Relaxed point defects in Bi3SbS6 (P21/m)

Each is one defect in a periodic cell, named by the atoms that it adds and removes. Nearby atoms may have rearranged, and its site needn't be the most stable one. Unless it was free, the lattice is the bulk crystal's, which may come from another functional.

One Bi vacancy (Bi17S36Sb6, charge -5), loosely relaxed in r2SCAN+rVV10:
59
Lattice="0.0603 0 11.1014 11.3393 0 0.103 0 11.8836 0" pbc="T T T"
Bi 1.83 2.954 0.349
Bi 1.972 6.963 0.269
Bi 1.821 10.945 0.351
S 7.178 3.078 0.748
S 7.066 6.924 0.704
S 7.183 10.727 0.723
S 10.726 2.976 1.498
S 10.792 6.935 1.523
S 10.724 10.893 1.497
Bi 5.742 4.928 1.926
Bi 5.718 8.913 1.883
S 2.292 0.995 2.177
S 2.395 4.938 2.157
S 2.394 8.929 2.158
S 7.996 0.987 3.462
S 8.03 4.97 3.497
S 8.024 8.903 3.492
Bi 0.117 5.01 3.594
Bi 0.096 8.884 3.6
Bi 11.322 1.008 3.705
S 5.102 3.039 4.195
S 5.113 6.934 4.224
S 5.095 10.829 4.206
S 1.34 2.973 4.837
S 1.346 10.93 4.83
S 1.398 6.959 4.888
Sb 7.404 2.892 5.083
Sb 7.403 10.967 5.068
Sb 7.357 6.937 5.217
Sb 3.902 0.988 6.023
Sb 4.019 4.825 6.027
Sb 4.021 9.043 6.037
S 9.995 4.917 6.3
S 10.003 8.901 6.298
S 10.028 0.961 6.363
S 6.255 1.008 6.798
S 6.27 4.957 6.998
S 6.265 8.902 7.019
Bi 0.053 10.858 7.384
Bi 11.369 2.971 7.508
Bi 11.228 6.909 7.58
S 3.365 2.896 7.672
S 3.329 6.932 7.705
S 3.366 10.985 7.679
S 9.04 3 9.008
S 8.935 6.929 9.034
S 9.051 10.858 9.003
Bi 5.518 6.933 9.225
Bi 6.069 11.343 9.542
Bi 5.986 2.561 9.6
S 0.597 0.99 9.675
S 0.643 4.966 9.658
S 0.648 8.891 9.662
S 4.292 5.005 10.589
S 4.276 8.845 10.573
S 4.259 0.971 10.759
Bi 9.459 0.979 10.77
Bi 9.54 4.928 10.872
Bi 9.538 8.91 10.872

One Bi vacancy (Bi17S36Sb6, charge +2, atomic moments summing to 0.7 μB), loosely relaxed in r2SCAN+rVV10:
59
Lattice="0.0603 0 11.1014 11.3393 0 0.103 0 11.8836 0" pbc="T T T"
Bi 1.822 10.709 0.156
Bi 1.797 6.829 0.292
S 7.145 2.939 0.723
S 7.094 6.919 0.741
S 7.126 10.814 0.741
S 1.49 3.192 0.956
S 10.782 6.862 1.526
S 10.871 10.898 1.514
S 10.887 2.99 1.559
Bi 5.909 0.965 2.001
Bi 5.852 4.9 1.986
Bi 5.745 8.882 2.037
S 2.28 4.662 2.123
S 2.486 8.817 2.069
S 8.036 8.871 3.528
S 8.1 0.973 3.563
S 8.065 4.912 3.557
Bi 0.246 8.908 3.6
Bi 11.293 4.944 3.988
Bi 11.233 0.955 4.066
S 5.144 2.947 4.232
S 5.142 6.895 4.239
S 5.156 10.878 4.231
S 1.491 10.963 4.797
S 1.382 2.915 4.865
S 1.473 6.855 4.851
Sb 7.437 6.91 5.196
Sb 7.432 10.791 5.215
Sb 7.396 2.932 5.251
Sb 3.983 0.993 6.089
Sb 3.983 4.983 6.09
Sb 3.989 8.917 6.08
S 10.011 8.875 6.219
S 9.953 0.915 6.384
S 9.971 4.91 6.382
S 6.266 0.998 7.039
S 6.27 4.907 7.038
S 6.291 8.91 6.98
Bi 11.276 6.91 7.492
Bi 11.284 10.819 7.569
Bi 11.359 2.928 7.713
S 3.328 2.96 7.731
S 3.408 6.942 7.732
S 3.387 10.876 7.733
S 9.014 2.92 9.007
S 9.007 6.995 9.057
S 9.024 10.787 9.062
Bi 5.526 2.941 9.303
Bi 5.697 6.904 9.278
Bi 5.644 10.932 9.314
S 0.699 0.909 9.578
S 0.66 4.954 9.555
S 0.717 8.87 9.753
S 4.367 5.002 10.548
S 4.381 8.915 10.513
S 4.303 0.96 10.633
Bi 9.677 0.884 10.737
Bi 9.624 4.969 10.712
Bi 9.58 8.874 11.008

One Bi vacancy (Bi17S36Sb6, charge +4, atomic moments summing to 0.7 μB), relaxed in r2SCAN+rVV10:
59
Lattice="0.0603 0 11.1014 11.3393 0 0.103 0 11.8836 0" pbc="T T T"
Bi 1.812 10.722 0.113
Bi 1.816 6.866 0.221
S 7.147 2.932 0.748
S 7.115 6.96 0.838
S 7.14 10.781 0.837
S 1.615 3.214 0.906
S 10.993 2.986 1.414
S 10.821 6.852 1.493
S 10.894 10.911 1.516
Bi 5.55 8.88 1.797
Bi 5.896 0.947 2.046
Bi 5.853 4.913 2.021
S 2.574 8.814 2.026
S 2.317 4.687 2.108
Bi 0.399 8.892 3.547
S 8.085 0.983 3.615
S 8.057 4.888 3.609
Bi 11.328 4.955 3.935
Bi 11.261 0.935 4.036
S 8.604 8.876 4.132
S 5.124 2.94 4.268
S 5.15 6.92 4.283
S 5.164 10.847 4.261
S 1.4 2.915 4.82
S 1.52 10.979 4.803
S 1.493 6.806 4.881
Sb 7.411 2.926 5.214
Sb 7.358 6.734 5.368
Sb 7.342 10.985 5.396
S 9.8 8.88 5.852
Sb 3.924 1.014 6.084
Sb 3.924 4.981 6.094
Sb 3.983 8.922 6.093
S 9.976 4.881 6.348
S 9.949 0.949 6.354
S 6.225 0.986 7.063
S 6.231 4.903 7.067
S 6.256 8.922 7.061
Bi 0.043 2.937 7.502
Bi 11.175 6.854 7.511
Bi 11.201 10.901 7.6
S 3.323 2.953 7.742
S 3.397 6.93 7.76
S 3.354 10.882 7.766
S 9.036 2.909 8.986
S 8.95 7.022 9.059
S 8.96 10.765 9.056
Bi 5.709 6.87 9.211
Bi 5.615 10.945 9.245
S 0.66 0.78 9.42
Bi 5.495 2.929 9.407
S 0.627 5.093 9.372
S 0.705 8.872 9.733
S 4.378 8.896 10.485
S 4.388 5.006 10.59
S 4.291 0.943 10.689
Bi 9.635 0.883 10.709
Bi 9.61 4.954 10.675
Bi 9.592 8.876 11.046

One Bi vacancy (Bi17S36Sb6, charge -4, atomic moments summing to 0.6 μB), relaxed in r2SCAN+rVV10:
59
Lattice="0.0603 0 11.1014 11.3393 0 0.103 0 11.8836 0" pbc="T T T"
Bi 1.804 2.962 0.344
Bi 1.817 6.959 0.295
Bi 1.804 10.939 0.343
S 7.171 3.125 0.628
S 7.168 10.69 0.633
S 7.022 6.91 0.734
S 10.715 2.98 1.505
S 10.765 6.938 1.539
S 10.724 10.894 1.504
Bi 5.76 4.888 1.935
Bi 5.736 8.927 1.916
S 2.358 0.998 2.144
S 2.402 4.948 2.133
S 2.408 8.928 2.131
S 7.983 0.993 3.46
S 8.031 4.944 3.507
S 8.031 8.904 3.497
Bi 0.072 1.012 3.611
Bi 0.154 4.994 3.632
Bi 0.144 8.907 3.635
S 5.116 3.022 4.268
S 5.136 6.927 4.256
S 5.117 10.839 4.263
S 1.397 2.979 4.859
S 1.427 6.959 4.91
S 1.405 10.934 4.854
Sb 7.438 2.868 5.104
Sb 7.439 10.979 5.08
Sb 7.406 6.929 5.186
Sb 3.968 0.989 6.043
Sb 4.029 4.855 6.034
Sb 4.025 9.015 6.051
S 10.029 0.964 6.333
S 9.994 4.909 6.295
S 10.001 8.912 6.292
S 6.292 0.992 6.918
S 6.276 4.972 7.056
S 6.274 8.89 7.063
Bi 11.328 2.959 7.538
Bi 11.346 10.87 7.528
Bi 11.203 6.911 7.59
S 3.389 2.92 7.7
S 3.34 6.937 7.73
S 3.403 10.954 7.715
S 9.023 2.972 9.006
S 8.893 6.931 9.027
S 9.028 10.88 9.003
Bi 5.562 6.944 9.164
Bi 5.76 2.851 9.444
Bi 5.822 11.054 9.426
S 0.595 0.987 9.673
S 0.626 4.968 9.655
S 0.626 8.892 9.653
S 4.332 4.908 10.531
S 4.344 8.97 10.518
S 4.398 0.993 10.667
Bi 9.467 0.973 10.823
Bi 9.486 4.898 10.858
Bi 9.488 8.938 10.855

One Sb vacancy (Bi18S36Sb5, charge +1), loosely relaxed in r2SCAN+rVV10:
59
Lattice="0.0603 0 11.1014 11.3393 0 0.103 0 11.8836 0" pbc="T T T"
Bi 1.752 2.951 0.28
Bi 1.789 6.931 0.306
Bi 1.827 10.855 0.299
S 6.967 3.041 0.736
S 7.061 10.976 0.748
S 7.062 6.913 0.861
S 10.762 2.951 1.546
S 10.768 6.912 1.542
S 10.786 10.887 1.534
Bi 5.541 1.03 1.784
Bi 5.458 4.976 1.753
Bi 5.734 8.947 1.987
S 2.5 0.982 2.091
S 2.502 4.925 2.099
S 2.469 8.89 2.115
S 7.921 1.194 3.444
S 8.033 9.16 3.53
Bi 0.226 8.913 3.625
Bi 0.279 0.998 3.661
Bi 0.278 4.946 3.706
S 5.256 2.956 4.168
S 5.228 6.984 4.197
S 5.109 11.004 4.283
S 7.3 2.916 4.421
S 1.519 2.976 4.946
S 1.493 6.947 4.94
S 1.487 10.876 4.926
Sb 7.442 7.36 5.227
Sb 7.425 11.188 5.194
Sb 3.966 9.05 5.968
Sb 4.032 1.103 6.081
S 9.957 0.939 6.215
S 9.899 4.903 6.167
Sb 4.056 5.086 6.166
S 9.948 8.865 6.249
S 6.344 8.931 6.902
S 6.293 1.05 7.058
S 6.338 5.061 7.094
Bi 11.136 2.96 7.489
Bi 11.17 6.859 7.47
Bi 11.205 10.877 7.507
S 3.421 7.008 7.729
S 3.446 10.854 7.691
S 3.417 3.08 7.761
S 8.911 2.951 9.056
Bi 5.79 3.052 9.055
S 8.928 6.913 9.065
S 8.959 10.875 9.056
Bi 5.737 6.991 9.174
Bi 5.72 10.954 9.263
S 0.633 0.969 9.628
S 0.616 4.926 9.635
S 0.634 8.886 9.653
S 4.366 1.033 10.396
S 4.367 5.042 10.434
S 4.396 8.989 10.525
Bi 9.59 4.924 10.837
Bi 9.608 0.947 10.852
Bi 9.612 8.886 10.853

One Sb vacancy (Bi18S36Sb5, charge +3), loosely relaxed in r2SCAN+rVV10:
59
Lattice="0.0603 0 11.1014 11.3393 0 0.103 0 11.8836 0" pbc="T T T"
Bi 1.763 3.009 0.218
Bi 1.818 6.951 0.239
Bi 1.877 10.913 0.204
S 6.983 3.053 0.832
S 7.045 6.901 0.915
S 7.321 11.182 1.28
S 10.79 2.996 1.516
S 10.814 6.962 1.505
S 10.899 10.911 1.48
Bi 5.435 4.966 1.774
Bi 5.462 1.116 1.906
S 2.536 1.026 2.038
S 2.482 4.968 2.059
S 2.539 8.919 2.059
Bi 5.607 8.881 2.227
S 8.107 0.37 2.89
Bi 0.3 0.998 3.621
Bi 0.264 4.978 3.629
Bi 0.306 8.949 3.587
S 8.007 8.902 3.555
S 5.118 6.963 4.236
S 5.091 10.943 4.235
S 5.105 3.077 4.33
S 1.497 3.029 4.927
S 1.498 6.96 4.939
S 1.497 10.921 4.943
Sb 7.443 10.917 5.009
S 6.908 3.767 5.062
Sb 7.375 7.172 5.305
S 9.86 0.996 6.08
Sb 4.012 1.055 6.104
Sb 3.755 4.946 6.121
S 9.857 4.948 6.124
Sb 3.936 8.831 6.058
S 9.916 8.876 6.19
S 6.28 4.857 6.755
S 6.344 8.885 6.906
S 6.291 1.058 7.053
Bi 11.063 2.976 7.403
Bi 11.147 6.895 7.44
Bi 11.09 10.934 7.424
S 3.461 10.829 7.737
S 3.394 3.026 7.805
S 3.545 6.898 7.775
Bi 5.757 11.014 8.991
S 8.88 2.993 9.055
S 8.927 6.955 9.066
S 8.894 10.923 9.086
Bi 5.829 2.986 9.154
Bi 5.892 7.061 9.467
S 0.673 1 9.566
S 0.623 4.956 9.593
S 0.669 8.932 9.571
S 4.497 1.013 10.434
S 4.388 5.055 10.449
S 4.624 9.031 10.578
Bi 9.671 1.019 10.803
Bi 9.618 4.969 10.844
Bi 9.687 8.929 10.831

One Sb vacancy (Bi18S36Sb5, charge -1), relaxed in r2SCAN+rVV10:
59
Lattice="0.0603 0 11.1014 11.3393 0 0.103 0 11.8836 0" pbc="T T T"
Bi 1.814 2.937 0.31
Bi 1.783 6.931 0.292
Bi 1.85 10.867 0.32
S 7.062 3.047 0.724
S 7.054 6.931 0.745
S 7.048 10.875 0.675
S 10.772 2.965 1.513
S 10.751 6.924 1.525
S 10.802 10.886 1.513
Bi 5.573 4.963 1.831
Bi 5.784 8.929 1.989
S 2.478 0.991 2.118
Bi 5.953 1.042 2.122
S 2.432 4.945 2.11
S 2.438 8.892 2.12
S 8.189 0.852 3.432
S 8.02 8.853 3.482
Bi 0.207 1.007 3.626
Bi 0.18 8.927 3.628
Bi 0.214 4.948 3.658
S 7.314 4.307 3.978
S 5.51 3.298 4.183
S 5.193 10.904 4.228
S 4.988 6.96 4.265
S 1.461 3.003 4.923
S 1.431 6.939 4.917
S 1.456 10.901 4.887
Sb 7.578 10.891 4.969
Sb 7.212 6.701 5.283
Sb 3.994 9.001 6.03
Sb 3.9 5.047 6.114
S 9.968 0.943 6.244
Sb 4.148 1.066 6.182
S 9.884 4.924 6.215
S 9.943 8.894 6.249
S 6.271 8.856 6.989
S 6.381 1.068 7.14
S 6.185 5.076 7.084
Bi 11.142 2.952 7.489
Bi 11.151 6.887 7.497
Bi 11.223 10.874 7.481
S 3.299 7.012 7.728
S 3.411 11.009 7.693
S 3.386 2.996 7.767
S 8.905 6.927 9.046
S 8.928 2.954 9.058
S 8.973 10.886 9.052
Bi 5.717 2.951 9.208
Bi 5.624 7.002 9.195
Bi 5.736 10.96 9.239
S 0.641 0.988 9.642
S 0.622 4.94 9.627
S 0.621 8.895 9.656
S 4.441 1.041 10.518
S 4.317 5 10.457
S 4.321 9 10.48
Bi 9.589 4.929 10.822
Bi 9.625 0.953 10.862
Bi 9.578 8.9 10.854

One Sb vacancy (Bi18S36Sb5, charge +2, atomic moments summing to 0.7 μB), loosely relaxed in r2SCAN+rVV10:
59
Lattice="0.0603 0 11.1014 11.3393 0 0.103 0 11.8836 0" pbc="T T T"
Bi 1.754 2.952 0.27
Bi 1.778 6.93 0.303
Bi 1.811 10.856 0.29
S 6.975 3.06 0.764
S 7.043 10.978 0.77
S 7.049 6.936 0.85
S 10.77 2.952 1.54
S 10.784 10.888 1.538
S 10.77 6.914 1.556
Bi 5.497 1.039 1.749
Bi 5.452 5.013 1.697
Bi 5.673 8.956 1.975
S 2.507 0.982 2.079
S 2.519 4.919 2.089
S 2.481 8.894 2.109
S 7.91 1.196 3.454
S 8.004 9.131 3.519
Bi 0.238 8.914 3.625
Bi 0.293 1.004 3.676
Bi 0.3 4.944 3.704
S 5.223 2.94 4.191
S 5.189 6.994 4.22
S 5.078 11.015 4.256
S 7.199 2.771 4.547
S 1.504 6.955 4.945
S 1.495 10.879 4.94
S 1.548 2.971 4.952
Sb 7.432 7.318 5.23
Sb 7.379 11.066 5.159
Sb 3.947 9.038 5.928
S 9.899 4.902 6.149
S 9.953 0.945 6.205
Sb 4.038 1.07 6.195
Sb 4.055 5.134 6.166
S 9.931 8.862 6.226
S 6.365 8.969 6.847
S 6.334 1.034 7.09
S 6.344 5.076 7.076
Bi 11.144 2.959 7.467
Bi 11.153 6.861 7.467
Bi 11.183 10.878 7.498
S 3.451 7.07 7.724
S 3.469 10.889 7.71
S 3.441 3.064 7.784
S 8.922 2.958 9.055
Bi 5.84 3.06 9.057
S 8.924 6.916 9.065
S 8.944 10.871 9.063
Bi 5.775 7.008 9.186
Bi 5.781 10.952 9.306
S 0.635 0.966 9.615
S 0.627 4.932 9.625
S 0.635 8.884 9.647
S 4.394 1.046 10.384
S 4.381 5.071 10.398
S 4.398 8.995 10.506
Bi 9.62 0.955 10.844
Bi 9.609 4.926 10.834
Bi 9.624 8.888 10.862

One Sb vacancy (Bi18S36Sb5, charge +4, atomic moments summing to 0.7 μB), loosely relaxed in r2SCAN+rVV10:
59
Lattice="0.0603 0 11.1014 11.3393 0 0.103 0 11.8836 0" pbc="T T T"
Bi 1.758 3.001 0.21
Bi 1.8 6.936 0.233
Bi 1.867 10.896 0.201
S 6.967 3.063 0.814
S 7.034 6.913 0.897
S 7.32 11.211 1.288
S 10.791 2.981 1.513
S 10.81 6.958 1.513
S 10.899 10.897 1.491
Bi 5.42 5.001 1.713
Bi 5.422 1.1 1.851
S 2.533 1.014 2.029
S 2.492 4.949 2.053
S 2.559 8.903 2.053
Bi 5.588 8.882 2.237
S 8.107 0.415 2.884
S 8.026 8.949 3.529
Bi 0.302 0.987 3.62
Bi 0.269 4.964 3.625
Bi 0.333 8.943 3.577
S 5.093 10.959 4.237
S 5.188 6.979 4.255
S 5.041 3.083 4.365
S 1.509 3.018 4.932
S 1.513 6.938 4.948
S 1.502 10.918 4.955
Sb 7.458 10.975 4.995
S 6.776 3.622 5.204
Sb 7.493 7.299 5.323
Sb 3.97 8.832 5.989
S 9.856 0.991 6.074
S 9.851 4.928 6.112
Sb 4.013 1.029 6.182
Sb 3.698 4.987 6.156
S 9.912 8.847 6.175
S 6.244 4.871 6.777
S 6.35 8.912 6.915
S 6.322 1.052 7.058
Bi 11.071 2.967 7.388
Bi 11.14 6.874 7.443
Bi 11.073 10.928 7.425
S 3.485 10.86 7.724
S 3.397 3.017 7.812
S 3.534 6.941 7.767
Bi 5.801 11.009 9.003
S 8.878 2.983 9.054
S 8.918 6.941 9.065
S 8.884 10.911 9.088
Bi 5.868 2.992 9.212
Bi 5.891 7.082 9.449
S 0.676 0.974 9.551
S 0.624 4.948 9.584
S 0.658 8.92 9.57
S 4.494 1.018 10.418
S 4.381 5.053 10.41
S 4.629 9.055 10.56
Bi 9.683 1.012 10.801
Bi 9.623 4.952 10.843
Bi 9.677 8.909 10.829

One Sb vacancy (Bi18S36Sb5, charge -2, atomic moments summing to 0.7 μB), relaxed in r2SCAN+rVV10:
59
Lattice="0.0603 0 11.1014 11.3393 0 0.103 0 11.8836 0" pbc="T T T"
Bi 1.824 6.933 0.342
Bi 1.83 10.889 0.342
Bi 1.854 2.968 0.368
S 7.1 2.969 0.737
S 6.968 6.938 0.674
S 6.982 10.863 0.677
S 10.778 2.974 1.531
S 10.773 6.929 1.535
S 10.776 10.896 1.533
Bi 5.652 8.905 1.869
Bi 5.889 0.994 2.085
Bi 5.842 4.944 2.075
S 2.44 0.986 2.161
S 2.432 4.95 2.165
S 2.419 8.908 2.158
S 7.981 8.89 3.444
S 8.123 0.885 3.459
S 8.049 4.996 3.495
Bi 0.146 1.007 3.655
Bi 0.144 4.963 3.662
Bi 0.152 8.927 3.678
S 5.112 6.893 4.214
S 5.144 10.941 4.218
S 5.268 2.986 4.432
S 1.401 2.992 4.933
S 1.408 6.95 4.918
S 1.416 10.913 4.913
Sb 7.461 6.851 5.035
Sb 7.507 10.948 5.011
Sb 4.09 4.852 5.95
Sb 4.165 1.113 5.99
Sb 3.924 8.932 6.145
S 9.935 0.957 6.286
S 9.923 4.931 6.285
S 9.942 8.891 6.29
S 6.332 0.987 7.091
S 6.268 4.987 7.071
S 6.204 8.919 7.057
Bi 11.171 2.952 7.524
Bi 11.188 6.892 7.539
Bi 11.201 10.891 7.53
S 3.402 2.955 7.675
S 3.277 6.952 7.696
S 3.319 10.933 7.691
S 8.942 2.968 9.082
Bi 5.568 6.897 9.098
S 8.926 6.931 9.075
Bi 5.614 10.947 9.134
S 8.941 10.891 9.074
Bi 5.675 2.983 9.222
S 0.628 0.99 9.675
S 0.627 4.943 9.673
S 0.611 8.905 9.695
S 4.363 1.042 10.507
S 4.332 4.931 10.489
S 4.277 8.952 10.49
Bi 9.599 0.981 10.881
Bi 9.593 4.942 10.875
Bi 9.564 8.904 10.87

One S vacancy (Bi18S35Sb6, charge +4), relaxed in r2SCAN+rVV10:
59
Lattice="0.0603 0 11.1014 11.3393 0 0.103 0 11.8836 0" pbc="T T T"
Bi 1.786 2.961 0.34
Bi 1.84 6.961 0.356
Bi 1.845 10.856 0.368
S 7.033 2.983 0.717
S 6.996 6.966 0.712
S 7.026 10.859 0.728
S 10.728 2.977 1.524
S 10.773 6.887 1.617
S 10.77 10.962 1.646
Bi 5.752 1.003 2.019
Bi 5.738 4.974 2.007
Bi 5.681 8.926 1.953
S 2.466 1.042 2.193
S 2.449 4.878 2.192
S 2.451 8.903 2.15
Bi 0.13 0.859 3.413
Bi 0.117 5.113 3.395
S 8.062 0.977 3.489
S 8.041 4.989 3.476
S 7.937 8.912 3.507
Bi 0.171 8.933 3.723
S 5.18 2.956 4.199
S 5.096 6.901 4.277
S 5.109 10.966 4.283
S 1.417 6.943 4.88
S 1.443 10.924 4.881
Sb 7.501 2.976 5.119
Sb 7.424 6.972 5.175
Sb 7.455 10.877 5.182
Sb 3.973 8.911 6.047
Sb 4.121 0.959 6.136
Sb 4.04 4.969 6.095
S 10.091 1.031 6.227
S 10.123 4.845 6.221
S 9.954 8.896 6.265
S 6.367 1.013 7.046
S 6.291 4.922 7.043
S 6.265 8.92 6.992
Bi 11.266 6.878 7.433
Bi 11.274 10.908 7.431
S 3.301 2.91 7.663
S 3.346 6.884 7.682
S 3.391 10.97 7.694
Bi 11.151 2.94 7.764
S 8.916 6.922 8.999
S 8.932 10.903 8.998
S 8.905 2.965 9.077
Bi 5.675 6.928 9.231
Bi 5.663 2.982 9.33
Bi 5.726 10.922 9.276
S 0.592 0.962 9.69
S 0.599 4.95 9.668
S 0.641 8.902 9.764
S 4.309 8.948 10.405
S 4.331 0.997 10.496
S 4.306 4.957 10.474
Bi 9.497 8.906 10.668
Bi 9.559 0.955 10.865
Bi 9.565 4.957 10.853

One S vacancy (Bi18S35Sb6, charge +3, atomic moments summing to 0.7 μB), relaxed in r2SCAN+rVV10:
59
Lattice="0.0603 0 11.1014 11.3393 0 0.103 0 11.8836 0" pbc="T T T"
Bi 1.79 2.966 0.34
Bi 1.836 6.959 0.356
Bi 1.848 10.866 0.366
S 7.025 2.971 0.702
S 7.008 6.944 0.712
S 7.033 10.858 0.722
S 10.732 2.975 1.515
S 10.769 6.89 1.619
S 10.772 10.956 1.644
Bi 5.753 0.995 2.014
Bi 5.743 4.954 2.005
Bi 5.693 8.909 1.958
S 2.464 1.053 2.2
S 2.448 4.878 2.198
S 2.453 8.908 2.151
Bi 0.124 0.859 3.411
Bi 0.11 5.117 3.398
S 8.068 0.98 3.481
S 8.044 4.972 3.478
S 7.976 8.914 3.502
Bi 0.17 8.931 3.718
S 5.185 2.956 4.199
S 5.119 6.915 4.255
S 5.128 10.94 4.263
S 1.413 6.944 4.877
S 1.434 10.92 4.883
Sb 7.495 2.972 5.121
Sb 7.436 6.965 5.168
Sb 7.459 10.87 5.164
Sb 3.982 8.917 6.049
Sb 4.081 0.955 6.126
Sb 3.996 4.993 6.07
S 10.098 1.032 6.231
S 10.128 4.852 6.221
S 9.964 8.897 6.268
S 6.334 1.01 7.039
S 6.259 4.934 7.017
S 6.277 8.921 6.983
Bi 11.261 6.878 7.447
Bi 11.269 10.91 7.449
S 3.296 2.931 7.662
S 3.354 6.922 7.692
S 3.388 10.936 7.699
Bi 11.173 2.946 7.759
S 8.925 6.925 9.003
S 8.936 10.898 9.011
S 8.922 2.966 9.079
Bi 5.669 6.93 9.23
Bi 5.625 2.98 9.302
Bi 5.715 10.92 9.275
S 0.596 0.96 9.7
S 0.596 4.962 9.683
S 0.641 8.908 9.786
S 4.327 8.944 10.45
S 4.333 0.991 10.505
S 4.307 4.973 10.481
Bi 9.491 8.901 10.689
Bi 9.557 0.959 10.872
Bi 9.555 4.962 10.858

One interstitial Bi atom (Bi19S36Sb6, charge -2, atomic moments summing to 0.7 μB), loosely relaxed in r2SCAN+rVV10:
61
Lattice="0.0603 0 11.1014 11.3393 0 0.103 0 11.8836 0" pbc="T T T"
Bi 2.012 3.021 0.112
Bi 1.799 6.886 0.266
S 7.239 10.499 0.286
Bi 1.862 10.845 0.271
S 7.146 6.826 0.716
S 7.155 3.066 0.862
S 11.002 2.98 1.282
S 10.771 6.86 1.499
S 10.838 10.876 1.477
Bi 5.403 9.311 1.778
Bi 5.258 0.513 2.03
S 2.525 1.023 2.027
Bi 5.775 5.009 2.021
S 2.484 4.911 2.074
S 2.415 8.859 2.083
S 8.007 11.799 2.958
Bi 8.727 2.333 3.134
Bi 0.269 4.919 3.586
S 7.84 8.825 3.641
Bi 0.154 8.911 3.648
Bi 0.302 1.025 3.717
S 7.969 5.207 3.712
S 5.091 3.127 4.462
S 5.008 6.941 4.474
S 5.046 11.013 4.6
S 1.556 3.003 4.937
S 1.455 6.918 4.867
S 1.557 10.761 4.88
Sb 7.447 10.782 5.185
Sb 7.329 7.078 5.35
Sb 7.336 3.307 5.471
S 10.074 0.923 6.167
Sb 3.991 1.206 6.222
S 10.042 4.91 6.245
Sb 3.916 5.203 6.202
S 10.042 8.896 6.245
Sb 3.851 9.078 6.214
S 6.215 8.968 7.107
S 6.294 1.179 7.169
S 6.141 5.15 7.319
Bi 0.062 10.833 7.369
Bi 11.251 2.952 7.508
Bi 11.303 6.89 7.531
S 3.323 11.02 7.82
S 3.304 7.104 7.883
S 3.369 3.038 7.957
S 9.11 10.88 8.933
S 8.956 2.921 8.996
S 8.968 6.927 8.983
Bi 5.803 10.91 9.169
Bi 5.733 3.049 9.271
Bi 5.801 7.014 9.413
S 0.651 4.956 9.548
S 0.72 0.966 9.59
S 0.719 8.893 9.597
S 4.539 0.984 10.535
S 4.292 9.07 10.485
S 4.407 5.073 10.61
Bi 9.689 0.928 10.759
Bi 9.52 4.925 10.828
Bi 9.592 8.909 10.779

One interstitial Sb atom (Bi18S36Sb7, charge +4, atomic moments summing to 0.7 μB), loosely relaxed in r2SCAN+rVV10:
61
Lattice="0.0603 0 11.1014 11.3393 0 0.103 0 11.8836 0" pbc="T T T"
Bi 1.747 2.956 0.299
Bi 1.8 6.939 0.264
Bi 1.801 10.867 0.279
S 6.949 10.783 0.633
S 6.947 6.991 0.65
S 7.076 2.957 1.057
S 10.728 2.957 1.546
S 10.746 6.903 1.451
S 10.743 10.9 1.456
Bi 5.518 0.85 1.929
Bi 5.469 5.067 1.925
Bi 5.559 8.9 1.861
S 2.452 0.953 2.09
S 2.444 4.959 2.087
S 2.382 8.894 2.084
S 8.118 0.489 3.147
S 8.099 5.487 3.12
Sb 7.786 2.979 3.536
S 7.939 8.918 3.457
Bi 0.231 0.987 3.584
Bi 0.228 4.972 3.592
Bi 0.154 8.915 3.721
S 5.383 2.97 4.04
S 5.075 6.943 4.244
S 5.078 10.896 4.26
S 1.523 2.985 4.894
S 1.395 6.937 4.946
S 1.384 10.898 4.942
Sb 7.414 7.039 5.09
Sb 7.421 10.792 5.096
Sb 4.01 0.981 6.036
Sb 4.014 5.021 6.025
Sb 3.919 8.953 6.038
S 9.981 1.078 6.24
S 9.972 4.809 6.236
S 9.917 8.886 6.268
Sb 8.097 2.942 6.649
S 6.229 8.925 6.967
S 6.283 1.019 7.116
S 6.302 4.935 7.082
Bi 0.185 2.949 7.341
Bi 11.151 6.938 7.58
Bi 11.159 10.842 7.587
S 3.342 2.985 7.703
S 3.368 6.871 7.661
S 3.358 10.989 7.66
S 8.726 2.961 9.014
S 8.872 6.927 9.036
S 8.877 10.883 9.04
Bi 5.493 2.982 9.209
Bi 5.676 6.957 9.204
Bi 5.687 10.868 9.222
S 0.583 0.996 9.621
S 0.576 4.911 9.613
S 0.565 8.9 9.553
S 4.263 8.919 10.406
S 4.34 0.976 10.514
S 4.309 5.01 10.5
Bi 9.51 8.904 10.817
Bi 9.604 0.85 10.897
Bi 9.599 5.079 10.891

One interstitial Sb atom (Bi18S36Sb7, charge -2, atomic moments summing to 0.6 μB), loosely relaxed in r2SCAN+rVV10:
61
Lattice="0.0603 0 11.1014 11.3393 0 0.103 0 11.8836 0" pbc="T T T"
Bi 1.987 2.999 0.115
Bi 1.783 6.877 0.246
S 7.222 10.519 0.282
Bi 1.841 10.834 0.258
S 7.126 6.828 0.687
S 7.171 3.035 0.911
S 10.98 2.964 1.285
S 10.755 6.854 1.478
S 10.813 10.863 1.452
Bi 5.377 9.317 1.749
Bi 5.207 0.522 1.984
S 2.486 1.005 2.016
Bi 5.754 5.012 1.999
S 2.463 4.906 2.058
S 2.4 8.851 2.064
S 8.005 0.008 2.955
Sb 8.672 2.33 3.106
Bi 0.236 4.913 3.569
Bi 0.141 8.913 3.638
S 7.834 8.869 3.595
Bi 0.192 1.05 3.702
S 7.965 5.222 3.667
S 5.082 3.116 4.408
S 4.997 6.957 4.418
S 5.031 11.013 4.561
S 1.433 6.911 4.849
S 1.515 2.988 4.91
S 1.519 10.779 4.857
Sb 7.426 10.801 5.171
Sb 7.316 7.1 5.294
Sb 7.343 3.316 5.383
S 10.038 0.914 6.164
Sb 3.976 1.214 6.187
S 10.019 4.907 6.228
Sb 3.909 5.221 6.165
S 10.021 8.892 6.228
Sb 3.835 9.105 6.177
S 6.277 1.181 7.139
S 6.201 8.98 7.068
S 6.148 5.145 7.257
Bi 0.045 10.828 7.35
Bi 11.225 2.948 7.496
Bi 11.28 6.886 7.521
S 3.302 7.097 7.847
S 3.309 11.026 7.793
S 3.367 3.052 7.917
S 9.09 10.874 8.916
S 8.932 2.916 8.985
S 8.953 6.916 8.967
Bi 5.797 10.909 9.144
Bi 5.727 3.053 9.232
Bi 5.785 7.005 9.379
S 0.631 4.944 9.534
S 0.699 0.959 9.574
S 0.699 8.884 9.574
S 4.283 9.064 10.449
S 4.523 0.992 10.495
S 4.399 5.072 10.583
Bi 9.667 0.92 10.749
Bi 9.508 4.919 10.819
Bi 9.573 8.905 10.763
